Relaxed crystal structures

MgZn2Se3 (Imm2), relaxed in r2SCAN+rVV10:
{"group": "Imm2", "cell": {"a": 4.046, "b": 12.174, "c": 5.75}, "sites": [["Mg", "2a", 0, 0, 0], ["Zn", "4d", 0, 0.3313, 1.0011], ["Se", "2b", 0, 0.5, 0.2329], ["Se", "4d", 0, 0.1715, 0.2587]]}
